Relaxed structures from a DFT study of Si on Ga's site next to interstitial H in InGaAs2 (P-4m2)

They can include metastable forms and reference structures, such as a clean host or a free molecule. Learned potentials proposed many of the starting structures, and made any amorphous part.

A periodic cell (As128Ga63HIn64Si), relaxed in HSE06:
257
Lattice="-16.6389 0 11.8528 16.6389 0 11.8528 0 16.6389 -11.8528" pbc="T T T"
As 0.003 14.56 -10.259
Ga -2.079 14.56 -8.89
Ga 2.083 14.561 -8.889
In -4.16 12.478 -5.928
In -0.002 12.48 -5.927
In 4.153 12.48 -5.921
As -0.001 6.239 -4.332
As -4.16 10.397 -4.334
As 0.006 10.395 -4.34
As 4.16 10.398 -4.33
As -8.32 14.559 -4.333
As -4.16 14.559 -4.333
As 0.001 14.562 -4.333
As 4.159 14.561 -4.329
As 8.321 14.605 -4.335
Ga 2.078 6.239 -2.964
Ga -6.24 10.403 -2.963
Ga -2.074 10.388 -2.976
Ga 2.08 10.399 -2.962
Ga -6.24 14.547 -2.967
Ga -2.079 14.558 -2.967
Ga 2.079 14.56 -2.962
Ga 6.243 14.569 -2.966
Ga 10.399 14.56 -2.965
As -2.08 8.317 -1.597
As 2.08 8.319 -1.595
As -6.24 12.48 -1.591
As -2.06 12.469 -1.618
As 2.082 12.48 -1.593
As 6.244 12.484 -1.601
As -10.391 16.631 -1.582
As -6.24 16.637 -1.604
As -2.089 16.631 -1.582
In 0.001 0.002 0.001
In -0.006 4.157 -0.006
In 4.16 4.162 0
In -8.321 8.32 0
In -4.159 8.32 0
In -0.001 8.319 -0.001
In 4.161 8.321 -0.001
In 8.32 8.321 0
In -12.481 12.479 0
In -8.349 12.474 -0.021
In -4.131 12.474 -0.021
In 0.001 12.478 0
In 4.165 12.481 -0.003
In 8.319 12.48 0
In 12.479 12.48 0
As -4.161 2.08 1.594
As -0.002 2.081 1.595
As 4.156 2.083 1.596
As -8.32 6.237 1.593
As -4.16 6.237 1.593
As -0.003 6.237 1.591
As 4.16 6.241 1.595
As 8.319 6.242 1.596
As -12.48 10.399 1.595
As -8.321 10.402 1.595
As -4.159 10.402 1.595
As 0 10.399 1.595
As 4.16 10.401 1.593
As 8.319 10.401 1.595
As 12.479 10.401 1.595
H -6.24 12.723 1.591
As -12.468 14.561 1.597
As -8.363 14.566 1.583
As -4.117 14.567 1.583
As -0.012 14.561 1.597
As 4.156 14.56 1.594
As 8.318 14.56 1.594
As 12.48 14.56 1.594
Si -6.24 13.927 2.518
Ga -2.082 2.08 2.962
Ga 2.078 2.081 2.964
Ga 6.236 2.078 2.961
Ga -6.24 6.219 2.96
Ga -2.081 6.238 2.962
Ga 2.077 6.237 2.96
Ga 6.24 6.238 2.965
Ga -14.561 10.399 2.962
Ga -10.398 10.391 2.958
Ga -6.24 10.362 2.972
Ga -2.082 10.392 2.958
Ga 2.081 10.399 2.962
Ga 6.239 10.399 2.963
Ga 10.399 10.394 2.964
Ga 14.558 10.399 2.963
Ga -10.421 14.583 3.018
Ga -2.058 14.583 3.018
Ga 2.075 14.561 2.964
Ga 6.238 14.56 2.963
Ga 10.399 14.555 2.962
As -6.24 16.434 4.162
As -2.079 0.001 4.331
As 2.084 0.001 4.332
As -6.24 4.148 4.334
As -2.08 4.159 4.332
As 2.078 4.16 4.333
As 6.243 4.159 4.333
As -10.401 8.318 4.333
As -6.24 8.288 4.335
As -2.079 8.318 4.332
As 2.077 8.317 4.327
As 6.24 8.319 4.331
As 10.399 8.311 4.328
As -14.56 12.48 4.331
As -10.407 12.476 4.333
As -2.073 12.476 4.333
As 2.08 12.48 4.331
As 6.239 12.48 4.33
As 10.399 12.475 4.331
As 14.559 12.48 4.33
As 10.399 16.634 4.331
As -6.24 12.429 4.373
In -8.32 0 5.925
In -4.16 0 5.925
In 0.002 0.002 5.924
In 4.161 0.006 5.934
In -12.478 4.158 5.93
In -8.321 4.16 5.927
In -4.159 4.16 5.927
In -0.002 4.158 5.93
In 4.162 4.16 5.925
In 8.326 4.157 5.929
In 12.471 4.157 5.929
In -12.481 8.318 5.927
In -8.321 8.317 5.925
In -4.159 8.317 5.925
In 0.001 8.318 5.927
In 4.157 8.315 5.921
In 8.321 8.317 5.925
In 12.477 8.317 5.925
In 0.006 12.48 5.932
In 4.16 12.481 5.926
In 8.318 12.478 5.925
In -8.356 12.52 5.954
In -4.124 12.52 5.954
As -12.477 2.077 7.526
As -8.321 2.079 7.522
As -4.159 2.079 7.522
As -0.003 2.077 7.526
As 4.157 2.084 7.526
As 8.328 2.065 7.503
As 12.47 2.065 7.503
As -12.48 6.239 7.523
As -8.321 6.24 7.523
As -4.16 6.24 7.523
As 0 6.239 7.523
As 4.16 6.239 7.521
As 8.32 6.24 7.521
As 12.478 6.24 7.521
As -8.314 10.407 7.51
As -4.166 10.407 7.51
As -0.001 10.398 7.523
As 4.152 10.395 7.513
As 8.319 10.398 7.519
As -4.162 14.605 7.518
As 0 14.561 7.524
As 4.158 14.562 7.52
Ga -14.558 2.081 8.893
Ga -10.397 2.075 8.897
Ga -6.24 2.086 8.888
Ga -2.083 2.075 8.897
Ga 2.078 2.081 8.893
Ga 6.25 2.072 8.876
Ga 10.399 2.084 8.879
Ga -10.4 6.238 8.892
Ga -6.24 6.24 8.891
Ga -2.08 6.238 8.892
Ga 2.081 6.239 8.889
Ga 6.241 6.237 8.888
Ga 10.399 6.242 8.89
Ga 14.557 6.237 8.888
Ga -10.396 10.402 8.886
Ga -6.24 10.406 8.889
Ga -2.084 10.402 8.886
Ga 2.079 10.399 8.891
Ga 6.232 10.388 8.876
Ga -2.084 14.569 8.887
Ga 2.08 14.56 8.891
Ga 6.238 14.558 8.886
As 6.243 4.153 10.249
As 14.554 4.153 10.249
As 6.219 12.469 10.235
As 2.077 0 10.26
As 6.238 0.003 10.26
As 10.399 0.004 10.254
As -14.559 4.161 10.259
As -10.397 4.158 10.261
As -6.24 4.161 10.261
As -2.083 4.158 10.261
As 2.079 4.161 10.259
As 10.399 4.16 10.255
As -10.397 8.322 10.255
As -6.24 8.323 10.254
As -2.083 8.322 10.255
As 2.079 8.319 10.258
As 6.239 8.317 10.256
As 10.399 8.323 10.259
As -6.24 12.482 10.258
As -2.085 12.484 10.252
As 2.077 12.48 10.26
In 4.165 4.157 11.847
In 8.319 4.158 11.849
In 12.479 4.158 11.849
In -0.006 12.481 11.85
In -12.479 0.004 11.857
In -8.3 0.047 11.859
In -4.18 0.047 11.859
In -0.001 0.004 11.857
In 4.158 0.002 11.853
In 8.322 0.001 11.851
In 12.476 0.001 11.851
In -8.318 4.161 11.86
In -4.162 4.161 11.86
In -0.001 4.162 11.853
In -4.162 8.321 11.853
In -0.002 8.321 11.852
In 4.16 8.319 11.852
As 0.003 2.084 13.449
As 4.16 2.081 13.448
As 8.319 2.08 13.447
As -4.161 6.242 13.449
As -0.001 6.241 13.448
As 4.162 6.237 13.444
As -0.002 10.401 13.446
As -8.308 2.096 13.472
As -4.172 2.096 13.472
Ga -2.077 2.078 14.814
Ga 2.081 2.081 14.817
Ga 6.241 2.08 14.815
Ga 10.399 2.073 14.815
Ga -6.24 6.223 14.819
Ga -2.081 6.238 14.818
Ga 2.082 6.237 14.813
Ga 6.24 6.238 14.815
Ga -6.24 1.998 14.885
As -10.388 0.021 16.213
As -2.092 0.021 16.213
As 2.075 0.001 16.185
As 6.238 0.001 16.184
As -6.24 4.14 16.182
As -2.084 4.159 16.186
As 2.081 4.16 16.186
As 6.239 4.159 16.185
As -2.081 8.319 16.183
As 2.082 8.317 16.18
In -8.218 0.013 17.708
In -4.262 0.013 17.708
In -0.002 0.006 17.787
In 4.156 0.002 17.777
In -0.003 4.16 17.777
In 0.002 8.315 17.774
As 0.002 2.084 19.378
Ga -2.091 2.072 20.729
As -2.079 0.003 22.112
As 2.082 0 22.113

A periodic cell (As128Ga63HIn64Si), relaxed in DD-r2SCAN (8% exact exchange):
257
Lattice="-16.5781 0 11.8196 16.5781 0 11.8196 0 16.5781 -11.8196" pbc="T T T"
As 0.001 14.507 -10.226
Ga -2.072 14.507 -8.864
Ga 2.073 14.508 -8.863
In -4.145 12.432 -5.909
In -0.002 12.435 -5.909
In 4.138 12.435 -5.904
As -0.001 6.217 -4.315
As -4.145 10.36 -4.317
As 0.007 10.357 -4.323
As 4.145 10.361 -4.314
As -8.29 14.506 -4.316
As -4.145 14.506 -4.316
As 0.001 14.51 -4.316
As 4.143 14.508 -4.312
As 8.29 14.55 -4.317
Ga 2.07 6.217 -2.954
Ga -6.217 10.366 -2.953
Ga -2.066 10.35 -2.967
Ga 2.072 10.361 -2.953
Ga -6.217 14.494 -2.957
Ga -2.072 14.504 -2.957
Ga 2.071 14.507 -2.952
Ga 6.219 14.516 -2.957
Ga 10.361 14.507 -2.956
As -2.072 8.286 -1.595
As 2.072 8.29 -1.593
As -6.217 12.435 -1.587
As -2.052 12.423 -1.616
As 2.074 12.435 -1.592
As 6.221 12.438 -1.599
As -10.355 16.571 -1.582
As -6.217 16.576 -1.6
As -2.079 16.571 -1.582
In 0 0.003 0.002
In -0.007 4.142 -0.005
In 4.144 4.148 0.002
In -8.29 8.29 0.002
In -4.144 8.29 0.002
In -0.001 8.289 0
In 4.146 8.291 0
In 8.29 8.291 0.001
In -12.436 12.433 0.001
In -8.32 12.429 -0.018
In -4.115 12.43 -0.018
In 0.001 12.433 0.001
In 4.15 12.436 -0.002
In 8.289 12.435 0
In 12.433 12.435 0
As -4.146 2.072 1.594
As -0.002 2.074 1.596
As 4.141 2.077 1.596
As -8.29 6.214 1.592
As -4.145 6.214 1.592
As -0.004 6.214 1.591
As 4.144 6.219 1.595
As 8.289 6.22 1.596
As -12.434 10.362 1.595
As -8.291 10.364 1.596
As -4.143 10.364 1.596
As 0 10.362 1.595
As 4.145 10.364 1.593
As 8.289 10.363 1.595
As 12.433 10.363 1.595
H -6.217 12.699 1.588
As -12.427 14.508 1.597
As -8.343 14.517 1.581
As -4.092 14.517 1.581
As -0.008 14.508 1.597
As 4.143 14.507 1.594
As 8.288 14.507 1.594
As 12.433 14.507 1.594
Si -6.217 13.892 2.519
Ga -2.075 2.073 2.955
Ga 2.07 2.074 2.956
Ga 6.212 2.072 2.955
Ga -10.361 6.215 2.954
Ga -6.217 6.195 2.952
Ga -2.074 6.215 2.954
Ga 2.069 6.215 2.952
Ga 6.216 6.216 2.957
Ga -6.217 10.32 2.967
Ga -14.508 10.362 2.955
Ga -10.36 10.354 2.951
Ga -2.074 10.354 2.951
Ga 2.073 10.362 2.955
Ga 6.217 10.361 2.956
Ga 10.361 10.356 2.956
Ga 14.505 10.361 2.956
Ga -10.389 14.532 3.009
Ga -2.046 14.532 3.009
Ga 2.071 14.508 2.956
Ga 6.216 14.507 2.955
Ga 10.361 14.501 2.955
As -6.217 16.377 4.151
As -2.072 0.001 4.317
As 2.075 0.002 4.317
As -6.217 4.132 4.319
As -2.073 4.144 4.317
As 2.07 4.145 4.318
As 6.219 4.145 4.318
As -10.364 8.288 4.318
As -6.217 8.254 4.321
As -2.071 8.288 4.318
As 2.069 8.287 4.312
As 6.217 8.29 4.316
As 10.361 8.281 4.313
As -14.507 12.435 4.316
As -10.369 12.432 4.317
As -2.066 12.432 4.317
As 2.073 12.435 4.316
As 6.216 12.435 4.315
As 10.361 12.429 4.316
As 14.505 12.435 4.316
As 10.361 16.573 4.316
As -6.217 12.381 4.36
In -8.29 0 5.91
In -4.145 0 5.91
In 0.002 0.002 5.908
In 4.143 0.007 5.92
In -12.433 4.144 5.914
In -8.291 4.145 5.912
In -4.144 4.145 5.912
In -0.002 4.144 5.914
In 4.146 4.145 5.909
In 8.296 4.142 5.912
In 12.426 4.142 5.912
In -12.436 8.288 5.912
In -8.292 8.286 5.91
In -4.143 8.286 5.91
In 0.001 8.288 5.912
In 4.141 8.285 5.905
In 8.291 8.287 5.909
In 12.431 8.287 5.909
In 0.006 12.435 5.916
In 4.145 12.435 5.911
In 8.288 12.432 5.91
In -8.325 12.473 5.938
In -4.11 12.473 5.938
As -12.431 2.071 7.509
As -8.29 2.072 7.506
As -4.145 2.072 7.506
As -0.003 2.071 7.509
As 4.141 2.077 7.509
As 8.297 2.057 7.485
As 12.424 2.057 7.485
As -12.434 6.217 7.507
As -8.29 6.217 7.508
As -4.144 6.217 7.508
As 0 6.217 7.507
As 4.144 6.217 7.504
As 8.289 6.217 7.505
As 12.432 6.217 7.505
As -8.284 10.369 7.494
As -4.15 10.369 7.494
As -0.001 10.361 7.506
As 4.137 10.357 7.497
As 8.289 10.36 7.503
As -4.147 14.55 7.502
As 0.001 14.508 7.507
As 4.143 14.51 7.504
Ga -14.505 2.075 8.869
Ga -10.359 2.069 8.872
Ga -6.217 2.077 8.865
Ga -2.075 2.069 8.872
Ga 2.07 2.075 8.869
Ga 6.227 2.064 8.851
Ga 10.361 2.076 8.854
Ga -10.362 6.215 8.868
Ga -6.217 6.217 8.867
Ga -2.073 6.215 8.868
Ga 2.073 6.217 8.865
Ga 6.218 6.214 8.864
Ga 10.361 6.219 8.866
Ga 14.503 6.214 8.864
Ga -10.358 10.364 8.862
Ga -6.217 10.368 8.864
Ga -2.076 10.364 8.862
Ga 2.071 10.361 8.867
Ga 6.209 10.35 8.852
Ga -2.076 14.515 8.863
Ga 2.072 14.507 8.867
Ga 6.215 14.504 8.862
As 2.07 0.001 10.228
As 6.215 0.003 10.228
As 10.361 0.004 10.223
As -14.506 4.147 10.228
As -10.36 4.143 10.23
As -6.217 4.146 10.23
As -2.075 4.143 10.23
As 2.072 4.147 10.228
As 6.221 4.137 10.217
As 10.361 4.145 10.223
As 14.501 4.137 10.217
As -10.359 8.291 10.224
As -6.217 8.293 10.223
As -2.076 8.291 10.224
As 2.071 8.29 10.227
As 6.216 8.286 10.225
As 10.361 8.293 10.227
As -6.217 12.437 10.225
As -2.077 12.438 10.22
As 2.069 12.435 10.228
As 6.196 12.423 10.203
In -12.434 0.005 11.824
In -8.274 0.048 11.826
In -4.161 0.048 11.825
In -0.001 0.005 11.824
In 4.143 0.003 11.821
In 8.291 0.001 11.818
In 12.43 0.001 11.818
In -8.288 4.147 11.827
In -4.146 4.147 11.827
In -0.001 4.148 11.821
In 4.15 4.142 11.814
In 8.289 4.143 11.816
In 12.433 4.143 11.816
In -4.147 8.291 11.821
In -0.002 8.291 11.819
In 4.144 8.289 11.819
In -0.006 12.436 11.817
As -8.279 2.089 13.438
As -4.155 2.089 13.438
As 0.003 2.077 13.416
As 4.146 2.074 13.415
As 8.289 2.072 13.414
As -4.145 6.22 13.416
As -0.001 6.219 13.415
As 4.147 6.214 13.411
As -0.002 10.364 13.413
Ga -6.217 1.992 14.839
Ga -2.069 2.072 14.774
Ga 2.074 2.074 14.776
Ga 6.218 2.073 14.775
Ga 10.361 2.065 14.774
Ga -6.217 6.2 14.778
Ga -2.073 6.216 14.777
Ga 2.075 6.215 14.772
As 2.068 0.002 16.136
As 6.216 0.001 16.136
As -6.217 4.123 16.133
As -2.076 4.145 16.138
As 2.073 4.145 16.138
As 6.216 4.144 16.137
As -2.074 8.29 16.136
As 2.074 8.287 16.131
As -10.354 0.022 16.166
As -2.081 0.022 16.166
In -8.192 0.01 17.659
In -4.243 0.01 17.659
In 0 0.007 17.74
In 4.142 0.002 17.728
In -0.003 4.145 17.729
In 0.002 8.285 17.724
As 0.002 2.077 19.329
Ga -2.083 2.064 20.671
As -2.072 0.003 22.047
As 2.074 0.001 22.048

A periodic cell (As128Ga63HIn64Si), relaxed in r2SCAN:
257
Lattice="-16.6122 0 11.8448 16.6122 0 11.8448 0 16.6122 -11.8448" pbc="T T T"
As 0 14.537 -10.246
Ga -2.077 14.537 -8.883
Ga 2.077 14.537 -8.882
In -4.153 12.458 -5.922
In -0.002 12.461 -5.921
In 4.147 12.46 -5.917
As -0.001 6.23 -4.324
As -4.154 10.381 -4.325
As 0.007 10.378 -4.331
As 4.153 10.382 -4.322
As -8.307 14.536 -4.324
As -4.153 14.536 -4.324
As 0.001 14.539 -4.324
As 4.151 14.538 -4.32
As 8.307 14.58 -4.325
Ga 2.074 6.23 -2.961
Ga -6.23 10.388 -2.959
Ga -2.07 10.371 -2.974
Ga 2.076 10.383 -2.959
Ga -6.23 14.524 -2.963
Ga -2.076 14.534 -2.964
Ga 2.075 14.536 -2.958
Ga 6.232 14.545 -2.963
Ga 10.382 14.537 -2.962
As -2.077 8.303 -1.599
As 2.077 8.306 -1.597
As -2.056 12.448 -1.621
As -6.23 12.461 -1.591
As 2.078 12.46 -1.596
As 6.234 12.463 -1.604
As -10.377 16.605 -1.587
As -6.23 16.61 -1.605
As -2.083 16.605 -1.587
In 0 0.003 0.002
In -0.007 4.15 -0.006
In 4.153 4.156 0.002
In -8.307 8.308 0.002
In -4.153 8.308 0.002
In -0.001 8.306 0
In 4.154 8.308 0
In 8.307 8.308 0.001
In -12.461 12.459 0.001
In -8.337 12.456 -0.018
In -4.123 12.456 -0.018
In 0 12.459 0.001
In 4.158 12.461 -0.002
In 8.306 12.461 0
In 12.458 12.461 0
As -4.154 2.076 1.598
As -0.002 2.078 1.6
As 4.149 2.081 1.601
As -8.307 6.227 1.597
As -4.153 6.227 1.597
As -0.004 6.227 1.595
As 4.153 6.232 1.6
As 8.306 6.233 1.601
As -12.46 10.383 1.6
As -8.308 10.385 1.601
As -4.152 10.385 1.6
As 0 10.383 1.6
As 4.154 10.385 1.598
As 8.306 10.384 1.599
As 12.458 10.384 1.599
H -6.229 12.731 1.593
As -12.453 14.538 1.601
As -8.362 14.548 1.586
As -4.098 14.548 1.585
As -0.007 14.538 1.601
As 4.152 14.537 1.598
As 8.305 14.537 1.599
As 12.459 14.537 1.599
Si -6.23 13.925 2.527
Ga -2.079 2.077 2.961
Ga 2.074 2.079 2.963
Ga 6.225 2.076 2.961
Ga -10.382 6.228 2.961
Ga -6.23 6.207 2.958
Ga -2.078 6.228 2.961
Ga 2.073 6.227 2.958
Ga 6.229 6.229 2.964
Ga -6.23 10.342 2.974
Ga -14.537 10.383 2.961
Ga -10.381 10.376 2.957
Ga -2.079 10.376 2.957
Ga 2.077 10.383 2.961
Ga 6.229 10.383 2.962
Ga 10.382 10.377 2.963
Ga 14.535 10.383 2.962
Ga 2.075 14.537 2.963
Ga 6.229 14.537 2.962
Ga 10.382 14.531 2.962
Ga -10.411 14.563 3.016
Ga -2.049 14.563 3.016
As -6.23 16.408 4.157
As -2.077 0.001 4.325
As 2.08 0.002 4.325
As -6.23 4.14 4.327
As -2.077 4.153 4.325
As 2.075 4.154 4.326
As 6.232 4.154 4.326
As -10.385 8.305 4.326
As -6.23 8.271 4.329
As -2.075 8.305 4.326
As 2.073 8.304 4.32
As 6.23 8.307 4.324
As 10.382 8.297 4.321
As -14.537 12.46 4.324
As -10.39 12.458 4.326
As -2.07 12.458 4.326
As 2.077 12.46 4.324
As 6.229 12.46 4.324
As 10.382 12.455 4.325
As 14.535 12.46 4.324
As 10.382 16.607 4.324
As -6.23 12.407 4.37
In -8.306 0 5.923
In -4.154 0 5.923
In 0.002 0.002 5.921
In 4.151 0.007 5.933
In -12.459 4.152 5.926
In -8.308 4.154 5.925
In -4.152 4.154 5.925
In -0.002 4.152 5.926
In 4.155 4.154 5.922
In 8.313 4.151 5.925
In 12.451 4.151 5.925
In -12.462 8.305 5.924
In -8.308 8.303 5.923
In -4.152 8.303 5.923
In 0.001 8.305 5.924
In 4.15 8.301 5.917
In 8.308 8.304 5.922
In 12.456 8.304 5.922
In 0.006 12.46 5.928
In 4.154 12.461 5.923
In 8.305 12.458 5.923
In -8.343 12.499 5.952
In -4.117 12.499 5.952
As -12.457 2.075 7.526
As -8.307 2.076 7.523
As -4.153 2.076 7.523
As -0.003 2.075 7.526
As 4.15 2.082 7.527
As 8.315 2.06 7.501
As 12.45 2.06 7.501
As -12.46 6.229 7.524
As -8.307 6.23 7.525
As -4.153 6.23 7.525
As 0 6.229 7.524
As 4.153 6.23 7.521
As 8.306 6.23 7.522
As 12.458 6.23 7.521
As -8.302 10.39 7.511
As -4.159 10.39 7.511
As -0.001 10.382 7.523
As 4.145 10.378 7.514
As 8.306 10.381 7.52
As 0.001 14.538 7.525
As 4.151 14.539 7.52
As -4.155 14.58 7.52
Ga -14.535 2.079 8.888
Ga -10.381 2.073 8.891
Ga -6.23 2.081 8.884
Ga -2.08 2.073 8.891
Ga 2.074 2.079 8.888
Ga 6.24 2.068 8.87
Ga 10.382 2.08 8.873
Ga -10.384 6.228 8.887
Ga -6.23 6.23 8.886
Ga -2.077 6.228 8.887
Ga 2.077 6.23 8.884
Ga 6.231 6.227 8.883
Ga 10.382 6.232 8.885
Ga 14.533 6.227 8.883
Ga -10.38 10.385 8.881
Ga -6.23 10.389 8.883
Ga -2.081 10.385 8.881
Ga 2.076 10.383 8.886
Ga 6.222 10.371 8.871
Ga -2.08 14.545 8.882
Ga 2.077 14.536 8.886
Ga 6.228 14.534 8.881
As 2.074 0.001 10.249
As 6.228 0.003 10.249
As 10.382 0.004 10.244
As 6.234 4.145 10.237
As 14.53 4.145 10.237
As -14.536 4.155 10.249
As 2.076 4.155 10.249
As 10.382 4.153 10.244
As -10.381 8.308 10.245
As -6.23 8.31 10.244
As -2.08 8.308 10.245
As 2.075 8.307 10.248
As 6.229 8.303 10.246
As 10.382 8.31 10.248
As 6.208 12.448 10.224
As -6.23 12.462 10.247
As -2.082 12.463 10.241
As 2.074 12.46 10.249
As -10.381 4.151 10.25
As -6.23 4.154 10.25
As -2.079 4.151 10.25
In -12.46 0.005 11.849
In 0 0.005 11.849
In 4.152 0.003 11.846
In 8.308 0.001 11.843
In 12.456 0.001 11.843
In -0.001 4.156 11.846
In 4.159 4.15 11.839
In 8.306 4.151 11.841
In 12.458 4.151 11.841
In -4.155 8.308 11.846
In -0.002 8.308 11.845
In 4.153 8.306 11.845
In -0.006 12.461 11.843
In -8.292 0.049 11.85
In -4.169 0.049 11.85
In -8.305 4.156 11.852
In -4.155 4.156 11.852
As 0.003 2.081 13.445
As 4.154 2.079 13.445
As 8.306 2.077 13.443
As -4.154 6.233 13.446
As -0.001 6.232 13.445
As 4.156 6.227 13.44
As -0.002 10.385 13.443
As -8.296 2.094 13.468
As -4.164 2.094 13.468
Ga -2.073 2.076 14.806
Ga 2.078 2.078 14.807
Ga 6.231 2.077 14.806
Ga 10.382 2.069 14.806
Ga -6.23 6.213 14.81
Ga -2.077 6.229 14.809
Ga 2.079 6.227 14.803
Ga -6.23 1.995 14.87
As -10.375 0.022 16.2
As -2.085 0.022 16.2
As 2.072 0.002 16.169
As 6.229 0.001 16.17
As -6.23 4.131 16.166
As -2.08 4.154 16.171
As 2.077 4.154 16.171
As 6.229 4.153 16.17
As -2.078 8.307 16.169
As 2.079 8.304 16.165
In -8.208 0.009 17.696
In -4.252 0.009 17.696
In 0.001 0.007 17.778
In 4.15 0.002 17.766
In -0.003 4.154 17.766
In 0.002 8.301 17.762
As 0.002 2.082 19.371
Ga -2.088 2.068 20.715
As -2.076 0.003 22.094
As 2.078 0.001 22.094
